Relaxed point defects in Ga8Sr8Li8Mg2SiAl13N31 (P1)

Each is one defect in a periodic cell, named by the atoms that it adds and removes. Nearby atoms may have rearranged, and its site needn't be the most stable one. Unless it was free, the lattice is the bulk crystal's, which may come from another functional.

One Ga vacancy (Al26Ga15Li16Mg4N62Si2Sr16, net moment 1 μB), relaxed in r2SCAN:
141
Lattice="0.8571 -6.8458 9.7141 11.2707 -14.2555 9.7148 4.5259 1.1291 19.4276" pbc="T T T"
N 1.482 -1.988 3.337
N 2.45 -4.415 4.997
Al 4.938 -6.518 5.783
Al 3.892 -3.752 6.041
N 7.594 -9.863 7.302
N 3.372 -2.609 7.558
N 1.902 -5.438 8.342
Sr 6.361 -7.842 8.543
Al 3.37 -6.614 8.56
Al 2.363 -3.672 8.786
N 4.75 -5.882 9.594
N 2.965 -7.751 10.114
N 7.167 -10.642 10.637
N 2.682 -3.314 10.609
Mg 8.812 -11.744 10.797
Li 4.365 -4.331 10.825
Li 5.31 -9.887 10.899
Si 4.411 -7.033 10.887
Sr 1.435 -5.817 10.957
Ga 7.64 -8.864 11.138
N 5.81 -7.989 11.124
Ga 3.26 -1.562 11.2
N 8.374 -13.4 12.324
N 3.857 -6.194 12.384
N 8.338 -8.759 12.997
N 3.767 -1.417 13.037
Li 10.676 -15.443 13.133
Li 6.036 -7.887 13.097
Sr 6.774 -11.106 13.226
Ga 9.825 -12.571 13.304
Ga 5.294 -5.148 13.268
Sr 2.406 -3.768 13.332
Al 3.829 -9.906 13.379
Al 2.706 -7.083 13.565
N 11.453 -13.512 13.682
N 6.877 -6.164 13.716
N 5.193 -9.164 14.49
N 9.252 -11.26 14.612
N 4.67 -3.887 14.665
N 7.576 -14.234 15.331
N 3.017 -6.938 15.442
Al 7.227 -6.004 15.536
Al 11.721 -13.407 15.55
Sr 7.667 -9.239 15.637
Ga 4.651 -7.824 15.704
Sr 12.011 -16.722 15.806
Ga 9.136 -15.306 15.82
Al 10.586 -10.525 15.771
Al 6.071 -3.215 15.764
Mg 8.232 -12.379 16.024
N 6.242 -11.616 15.97
Li 3.766 -5.022 15.983
N 10.656 -14.403 16.708
N 6.103 -7.067 16.795
N 9.912 -9.312 17.008
N 5.391 -2.058 17.083
Ga 11.251 -19.011 17.949
Li 6.629 -11.729 17.941
N 8.573 -12.386 17.994
N 4.144 -4.844 18.049
Sr 12.972 -14.712 18.156
Al 10.054 -13.408 18.235
Ga 5.719 -8.652 18.245
Al 5.641 -5.87 18.22
Sr 4.091 0.063 18.191
Li 9.988 -16.202 18.346
Sr 8.752 -7.312 18.265
Li 9.301 -10.545 18.405
Al 4.615 -3.025 18.446
N 11.805 -17.208 18.532
N 11.61 -12.702 19.184
N 7.006 -5.323 19.311
N 9.657 -14.648 19.682
N 5.277 -7.346 19.693
N 4.942 -2.742 20.299
Al 12.147 -16.872 20.376
N 9.457 -10.082 20.361
Sr 8.037 -12.365 20.466
Mg 11.09 -11.177 20.523
Li 6.62 -3.734 20.515
Al 11.12 -13.981 20.616
Li 7.613 -9.357 20.585
Si 6.729 -6.489 20.58
Sr 3.709 -5.208 20.669
N 12.621 -15.086 20.782
N 8.096 -7.44 20.824
Ga 9.937 -8.311 20.863
Ga 5.597 -0.995 20.862
N 11.235 -17.866 21.673
N 6.648 -10.537 21.773
N 6.108 -5.661 22.04
N 10.644 -12.857 22.069
N 10.61 -8.188 22.712
Li 8.284 -7.324 22.836
Li 12.944 -14.844 22.866
Al 10.663 -16.692 23.04
Ga 12.098 -12.01 23.042
Sr 9.027 -10.533 22.958
Ga 7.564 -4.577 22.967
Al 6.113 -9.354 23.089
Sr 4.661 -3.192 23.054
Al 9.456 -13.824 23.215
Al 5.007 -6.522 23.301
N 13.74 -12.943 23.393
N 9.165 -5.559 23.366
N 12.036 -16.052 24.151
N 7.47 -8.639 24.202
N 11.481 -10.697 24.335
N 9.833 -13.69 25.078
N 5.319 -6.369 25.153
Al 14.04 -12.843 25.274
Sr 9.824 -8.588 25.389
Sr 14.324 -16.119 25.527
Ga 11.439 -14.741 25.528
Al 12.803 -9.962 25.506
Ga 6.925 -7.396 25.618
Li 6.236 -4.593 25.713
N 12.907 -18.498 25.845
Mg 10.476 -11.803 25.753
N 8.413 -11.118 25.778
N 12.927 -13.824 26.413
N 8.4 -6.386 26.404
Ga 13.472 -18.408 27.689
N 10.849 -11.807 27.716
Li 8.91 -11.188 27.679
Al 12.351 -12.823 27.934
Li 12.289 -15.627 28.064
Li 11.579 -9.98 28.121
N 14.012 -16.652 28.3
N 13.885 -12.128 28.89
N 11.908 -14.064 29.386
Al 14.417 -16.303 30.118
Sr 10.336 -11.801 30.196
Al 13.389 -13.419 30.313
N 14.867 -14.527 30.516
N 13.514 -17.32 31.418
N 8.879 -9.958 31.49
Al 12.917 -16.134 32.776
Al 11.726 -13.248 32.911
N 14.294 -15.498 33.89
N 15.142 -17.915 35.561
